Relaxed structures: RhCo6Pt

One point defect at a time was put into RhCo6Pt: Co vacancy (next to 8 Co, 2 Pt and 2 Rh); Rh vacancy; Pt vacancy. The perfect cell has 32 atoms. Its lattice was held, and the atoms relaxed.

RhCo6Pt (P4/mmm), spin-polarized, relaxed in r2SCAN:
{"group": "P4/mmm", "cell": {"a": 3.639, "c": 7.285}, "sites": [["Co", "1a", 0, 0, 0], ["Co", "1b", 0, 0, 0.5], ["Co", "4i", 0, 0.5, 0.2464], ["Pt", "1d", 0.5, 0.5, 0.5], ["Rh", "1c", 0.5, 0.5, 0]]}

A neutral Co vacancy (next to 8 Co, 2 Pt and 2 Rh) in RhCo6Pt (P4/mmm), 32-atom cell, spin-polarized, relaxed in r2SCAN:
{"group": "Imm2", "cell": {"a": 7.278, "b": 7.278, "c": 14.569}, "sites": [["Co", "2a", 0, 0, 0.1277], ["Co", "2a", 0, 0, 0.6255], ["Co", "2a", 0, 0, 0.8737], ["Co", "2b", 0, 0.5, 0.1303], ["Co", "2b", 0, 0.5, 0.3739], ["Co", "2b", 0, 0.5, 0.6237], ["Co", "2b", 0, 0.5, 0.873], ["Co", "4c", 0.2466, 0.5, 0.7493], ["Co", "4c", 0.2484, 0.5, 0.0003], ["Co", "4c", 0.2499, 0.5, 0.2504], ["Co", "4c", 0.2499, 0.5, 0.4991], ["Co", "8e", 0.2486, 0.2502, 0.8732], ["Co", "8e", 0.2497, 0.2508, 0.6268], ["Pt", "4d", 0, 0.2453, 0.4974], ["Pt", "4d", 0, 0.2499, 0.0009], ["Rh", "4d", 0, 0.245, 0.2528], ["Rh", "4d", 0, 0.2484, 0.7493]]}

A neutral Co vacancy (next to 8 Co, 2 Pt and 2 Rh) in RhCo6Pt (P4/mmm), 32-atom cell, spin-polarized, relaxed in PBEsol:
{"group": "Imm2", "cell": {"a": 7.187, "b": 7.187, "c": 14.34}, "sites": [["Co", "2a", 0, 0, 0.1274], ["Co", "2a", 0, 0, 0.6248], ["Co", "2a", 0, 0, 0.8738], ["Co", "2b", 0, 0.5, 0.1305], ["Co", "2b", 0, 0.5, 0.3739], ["Co", "2b", 0, 0.5, 0.6226], ["Co", "2b", 0, 0.5, 0.8739], ["Co", "4c", 0.2457, 0.5, 0.7483], ["Co", "4c", 0.2469, 0.5, 0.0026], ["Co", "4c", 0.2486, 0.5, 0.4983], ["Co", "4c", 0.2488, 0.5, 0.2509], ["Co", "8e", 0.2482, 0.2505, 0.8734], ["Co", "8e", 0.2499, 0.2503, 0.6263], ["Pt", "4d", 0, 0.2431, 0.4964], ["Pt", "4d", 0, 0.2493, 0.0008], ["Rh", "4d", 0, 0.2417, 0.2541], ["Rh", "4d", 0, 0.2489, 0.749]]}

A neutral Rh vacancy in RhCo6Pt (P4/mmm), 32-atom cell, spin-polarized, relaxed in r2SCAN:
{"group": "I4/mmm", "cell": {"a": 7.278, "c": 14.569}, "sites": [["Co", "8f", 0.25, 0.25, 0.25], ["Co", "8h", 0.2449, 0.2449, 0.5], ["Co", "16n", 0, 0.2432, 0.3794], ["Co", "16n", 0, 0.2512, 0.1227], ["Pt", "4d", 0, 0.5, 0.25], ["Pt", "4e", 0, 0, 0.2496], ["Rh", "2a", 0, 0, 0], ["Rh", "4c", 0, 0.5, 0]]}

A neutral Rh vacancy in RhCo6Pt (P4/mmm), 32-atom cell, spin-polarized, relaxed in PBEsol:
{"group": "I4/mmm", "cell": {"a": 7.187, "c": 14.34}, "sites": [["Co", "8f", 0.25, 0.25, 0.25], ["Co", "8h", 0.2443, 0.2443, 0.5], ["Co", "16n", 0, 0.2431, 0.3799], ["Co", "16n", 0, 0.2499, 0.1236], ["Pt", "4d", 0, 0.5, 0.25], ["Pt", "4e", 0, 0, 0.251], ["Rh", "2a", 0, 0, 0], ["Rh", "4c", 0, 0.5, 0]]}

A neutral Pt vacancy in RhCo6Pt (P4/mmm), 32-atom cell, spin-polarized, relaxed in r2SCAN:
{"group": "I4/mmm", "cell": {"a": 7.278, "c": 14.569}, "sites": [["Co", "8f", 0.25, 0.25, 0.25], ["Co", "8h", 0.2391, 0.2391, 0.5], ["Co", "16n", 0, 0.2446, 0.3762], ["Co", "16n", 0, 0.2506, 0.1259], ["Pt", "2a", 0, 0, 0], ["Pt", "4c", 0, 0.5, 0], ["Rh", "4d", 0, 0.5, 0.25], ["Rh", "4e", 0, 0, 0.2501]]}

A neutral Pt vacancy in RhCo6Pt (P4/mmm), 32-atom cell, spin-polarized, relaxed in PBEsol:
{"group": "I4/mmm", "cell": {"a": 7.187, "c": 14.34}, "sites": [["Co", "8f", 0.25, 0.25, 0.25], ["Co", "8h", 0.2414, 0.2414, 0.5], ["Co", "16n", 0, 0.2424, 0.3777], ["Co", "16n", 0, 0.2496, 0.1265], ["Pt", "2a", 0, 0, 0], ["Pt", "4c", 0, 0.5, 0], ["Rh", "4d", 0, 0.5, 0.25], ["Rh", "4e", 0, 0, 0.2511]]}
